Relaxed surfaces of Zr2Si2SbTe (P4/nmm)

Miller indices refer to the conventional cell with roughly a = 3.7 Å, c = 18.1 Å. A slab's termination, or an adsorbate's site, needn't be the most stable one. Unless it was free, the lattice is the bulk crystal's, which may come from another functional.

A (001) slab (2 Sb, 4 Si, 2 Te and 4 Zr atoms), relaxed in r2SCAN with the first 4 atoms held:
12
Lattice="3.7816 0 0 0 3.7816 0 0 0 30.2517" pbc="T T F"
Zr 2.836 2.836 12.923
Te 0.945 0.945 14.15
Sb 2.836 2.836 16.254
Zr 0.945 0.945 17.377
Te 2.836 2.836 7.397
Zr 0.945 0.945 8.722
Si 2.836 0.945 10.828
Si 0.945 2.836 10.828
Si 2.836 0.945 19.489
Si 0.945 2.836 19.489
Zr 2.836 2.836 21.615
Sb 0.945 0.945 22.738

A (101) slab (12 Sb, 24 Si, 12 Te and 24 Zr atoms), relaxed in r2SCAN:
72
Lattice="3.7816 0 0 0 36.5185 0 0 0 27.3119" pbc="T T F"
Te 2.836 2.264 7.444
Sb 2.836 29.7 8.298
Zr 2.836 5.121 8.695
Si 2.836 35.011 8.655
Zr 0.945 0.623 9.046
Te 2.836 20.137 9.089
Si 0.945 7.032 9.311
Si 2.836 25.63 9.401
Zr 2.836 32.525 9.602
Zr 0.945 27.751 9.817
Sb 2.836 10.822 9.893
Sb 0.945 3.517 10.049
Si 2.836 16.274 10.186
Si 0.945 34.523 10.218
Zr 2.836 23.095 10.346
Zr 0.945 18.422 10.622
Te 0.945 30.685 10.811
Si 2.836 6.693 10.927
Si 0.945 25.116 10.95
Zr 2.836 13.766 11.115
Te 2.836 1.073 11.289
Zr 0.945 8.865 11.378
Sb 0.945 21.371 11.639
Si 0.945 15.759 11.732
Sb 2.836 28.112 11.972
Si 2.836 33.856 12.073
Zr 2.836 4.119 12.213
Te 0.945 11.894 12.316
Zr 0.945 35.857 12.738
Si 0.945 6.17 12.776
Te 2.836 18.842 12.845
Si 2.836 24.454 12.808
Zr 2.836 31.242 13.056
Zr 0.945 26.463 13.472
Sb 2.836 9.295 13.559
Si 2.836 15.074 13.584
Si 0.945 33.242 13.728
Sb 0.945 2.503 13.753
Zr 2.836 21.853 13.84
Zr 0.945 17.074 14.256
Si 2.836 5.628 14.536
Si 0.945 23.863 14.504
Te 0.945 29.474 14.467
Zr 2.836 12.46 14.574
Te 2.836 36.423 14.995
Zr 0.945 7.679 15.099
Si 0.945 14.461 15.239
Sb 0.945 20.205 15.34
Si 2.836 32.557 15.58
Sb 2.836 26.946 15.673
Zr 2.836 2.933 15.934
Te 0.945 10.725 16.023
Zr 0.945 34.551 16.197
Si 0.945 5.105 16.384
Si 2.836 23.2 16.362
Te 2.836 17.631 16.5
Zr 2.836 29.895 16.69
Zr 0.945 25.222 16.966
Si 2.836 13.793 17.094
Si 0.945 32.043 17.126
Sb 2.836 8.281 17.263
Sb 0.945 0.976 17.419
Zr 2.836 20.565 17.494
Zr 0.945 15.791 17.709
Si 0.945 22.687 17.911
Si 2.836 4.766 18.001
Te 0.945 28.179 18.223
Zr 2.836 11.175 18.266
Zr 0.945 6.677 18.616
Si 0.945 13.306 18.656
Sb 0.945 18.617 19.014
Te 0.945 9.534 19.868
